Relaxed structures: Mo(110) on HfO2(111) (baddeleyite structure)

The metal film is strained to fit the substrate, and the learned potential PET-MAD placed it. DFT then relaxed the substrate's upper half and the film's two nearest planes, with the rest of the film rigid.

The substrate's slab alone (12 Hf and 24 O atoms), relaxed in r2SCAN+rVV10:
36
Lattice="7.2666 0 0 -3.1012 6.7019 0 0 0 27.0941" pbc="T T F"
O 3.306 3.54 5.5
O -1.061 2.864 5.762
O 1.013 5.406 5.832
O -2.454 6.222 6.024
Hf 2.962 5.239 6.432
Hf -0.739 4.831 6.506
Hf 4.325 2.302 6.684
Hf 0.366 1.568 6.77
O 5.73 0.674 7.08
O 2.417 1.566 7.152
O 4.611 4.088 7.614
O 0.294 3.426 7.744
O -0.493 5.786 8.302
O 2.439 5.121 8.471
O 0.431 0.906 8.705
O 4.34 1.839 8.887
Hf 5.83 0.379 9.336
Hf 2.438 0.87 9.251
Hf 0.58 4.411 9.484
Hf 3.976 3.911 9.625
O 2.12 2.938 9.939
O -1.277 3.876 10.133
O 0.872 6.367 10.354
O 3.803 5.709 10.532
O 6.12 1.36 11.09
O 1.801 0.697 11.213
O 4.008 3.23 11.7
O 0.701 4.105 11.739
Hf 2.099 2.476 12.145
Hf -1.201 3.216 12.067
Hf 4.056 6.659 12.323
Hf 0.361 6.244 12.393
O -1.483 5.262 12.807
O 2.307 6.079 13.001
O 0.22 1.923 13.073
O 3.118 1.24 13.326

The strained film alone (28 Mo atoms), relaxed in r2SCAN+rVV10:
28
Lattice="7.2666 0 0 -3.1012 6.7019 0 0 0 27.0941" pbc="T T F"
Mo -0.212 0.699 15.588
Mo 2.459 1.656 15.588
Mo 5.13 2.614 15.588
Mo 0.535 3.571 15.588
Mo 3.206 4.528 15.588
Mo -1.389 5.486 15.588
Mo 1.282 6.443 15.588
Mo 2.086 0.22 17.709
Mo 4.757 1.177 17.709
Mo 0.161 2.135 17.709
Mo 2.833 3.092 17.709
Mo -1.763 4.049 17.709
Mo 0.909 5.007 17.709
Mo 3.58 5.964 17.709
Mo -0.212 0.698 19.936
Mo 2.46 1.656 19.936
Mo 5.131 2.613 19.936
Mo 0.536 3.571 19.936
Mo 3.207 4.528 19.936
Mo -1.389 5.486 19.936
Mo 1.283 6.443 19.936
Mo 2.086 0.22 22.158
Mo 4.757 1.177 22.158
Mo 0.162 2.135 22.158
Mo 2.833 3.092 22.158
Mo -1.762 4.05 22.158
Mo 0.909 5.007 22.158
Mo 3.58 5.964 22.158
